Relaxed structures from a DFT study of the aqueous cleavage of the Si-Ge bond of Si(OSiH3)2(GeH3)-GeH3 (a cluster model of SiGe under its native oxide) by OH⁻; 3 further explicit waters

They can include metastable forms and fragments. Learned potentials proposed many of the starting structures.

The reactants' complex (2 Ge, 19 H, 6 O and 3 Si atoms, charge -1, singlet), relaxed in B3LYP-D4 in a continuum of water:
30
pbc="F F F"
Si 2.396 -0.204 1.799
O 1.265 0.081 0.642
Si 0.789 0.525 -0.857
Ge 0.498 -1.447 -2.184
O -0.659 1.298 -0.659
Si -2.009 1.8 -1.473
Ge 2.356 2.072 -1.799
O -1.203 1.535 2.299
O -1.573 -1.058 2.418
O 0.057 -2.963 1.667
O -2.913 -1.276 0.177
H 3.112 -1.468 1.509
H 1.72 -0.292 3.112
H 3.372 0.914 1.814
H -0.081 -1.111 -3.574
H -0.45 -2.454 -1.496
H 1.861 -2.141 -2.389
H -3.056 2.105 -0.476
H -1.682 3.022 -2.248
H -2.463 0.74 -2.403
H 2.494 3.332 -0.919
H 3.751 1.426 -1.939
H 1.893 2.514 -3.203
H -0.94 1.636 1.37
H -2.4 -1.195 1.051
H -2.132 -1.348 3.153
H -0.569 -2.224 1.973
H 0.171 -2.807 0.718
H -1.356 0.537 2.389
H -2.249 -1.55 -0.472

The products' complex (2 Ge, 19 H, 6 O and 3 Si atoms, charge -1, singlet), relaxed in B3LYP-D4 in a continuum of water:
30
pbc="F F F"
Si -0.008 -2.674 -1.751
O -0.179 -1.101 -1.313
Si 0.594 0.195 -0.634
Ge 2.287 0.911 -2.159
O 1.373 -0.431 0.683
Si 2.07 -0.173 2.144
Ge -2.012 -1.956 1.801
O -0.431 1.354 -0.273
O -3.037 1.011 -0.71
O -0.643 2.325 2.194
O -0.179 3.724 -1.477
H 0.511 -2.754 -3.139
H -1.335 -3.329 -1.689
H 0.933 -3.377 -0.844
H 1.698 1.573 -3.428
H 3.177 -0.26 -2.645
H 3.239 1.951 -1.521
H 3.17 -1.153 2.313
H 2.626 1.2 2.228
H 1.081 -0.367 3.231
H -2.872 -1.91 0.527
H -2.808 -2.648 2.924
H -1.652 -0.528 2.235
H -0.265 2.829 -1.042
H 0.248 3.539 -2.326
H -2.056 1.115 -0.549
H -0.993 1.599 2.73
H -0.558 1.937 1.277
H -0.727 -2.754 1.524
H -3.253 0.154 -0.314

An intermediate (2 Ge, 19 H, 6 O and 3 Si atoms, charge -1, singlet), relaxed in B3LYP-D4 in a continuum of water:
30
pbc="F F F"
Si 1.487 -1.525 -0.95
O -0.108 -1.145 -0.833
Si -1.331 -0.074 -0.659
Ge -2.771 -0.223 -2.541
O -2.125 -0.443 0.722
Si -2.598 -1.617 1.779
Ge 1.176 -0.751 3.012
O -0.766 1.458 -0.567
O 0.755 2.215 1.422
O 1.259 2.047 -2.38
O 2.979 2.37 -0.248
H 2.308 -0.614 -0.122
H 1.671 -2.923 -0.5
H 1.909 -1.41 -2.368
H -3.967 0.742 -2.411
H -3.329 -1.656 -2.678
H -2.016 0.12 -3.841
H -4.078 -1.705 1.74
H -2.165 -1.246 3.144
H -2.02 -2.926 1.395
H 2.676 -1.32 3.087
H 0.627 -1.995 2.168
H 0.745 -1.369 4.429
H 0.456 1.904 -1.829
H 0.869 1.395 1.977
H -0.222 1.75 0.237
H 1.082 2.856 -2.882
H 2.44 2.262 -1.07
H 3.454 1.53 -0.154
H 1.603 2.294 0.921

An intermediate (2 Ge, 19 H, 6 O and 3 Si atoms, charge -1, singlet), relaxed in B3LYP-D4 in a continuum of water:
30
pbc="F F F"
Si 1.282 -1.121 -3.229
O 0.622 -1.229 -1.736
Si -0.029 -0.348 -0.459
Ge 1.35 1.388 0.493
O 0.559 -1.549 0.714
Si 1.718 -2.689 0.518
Ge -1.083 1.379 -2.078
O -2.996 1.456 1.159
O -1.226 1.63 3.256
O -0.248 -1.008 3.325
O -1.633 -0.646 0.024
H 1.919 -2.424 -3.539
H 2.311 -0.052 -3.278
H 0.245 -0.834 -4.252
H 2.343 1.911 -0.581
H 0.52 2.633 0.904
H 2.212 1.016 1.731
H 2.034 -3.239 1.863
H 1.277 -3.816 -0.345
H 2.97 -2.125 -0.053
H -1.772 2.617 -1.403
H -2.225 0.865 -3.026
H -0.126 2.086 -3.105
H -2.888 2.197 0.541
H -1.87 1.631 2.505
H -0.497 2.19 2.947
H 0.054 -1.202 2.41
H -0.577 -0.083 3.287
H -1.685 -1.333 0.709
H -2.559 0.699 0.7
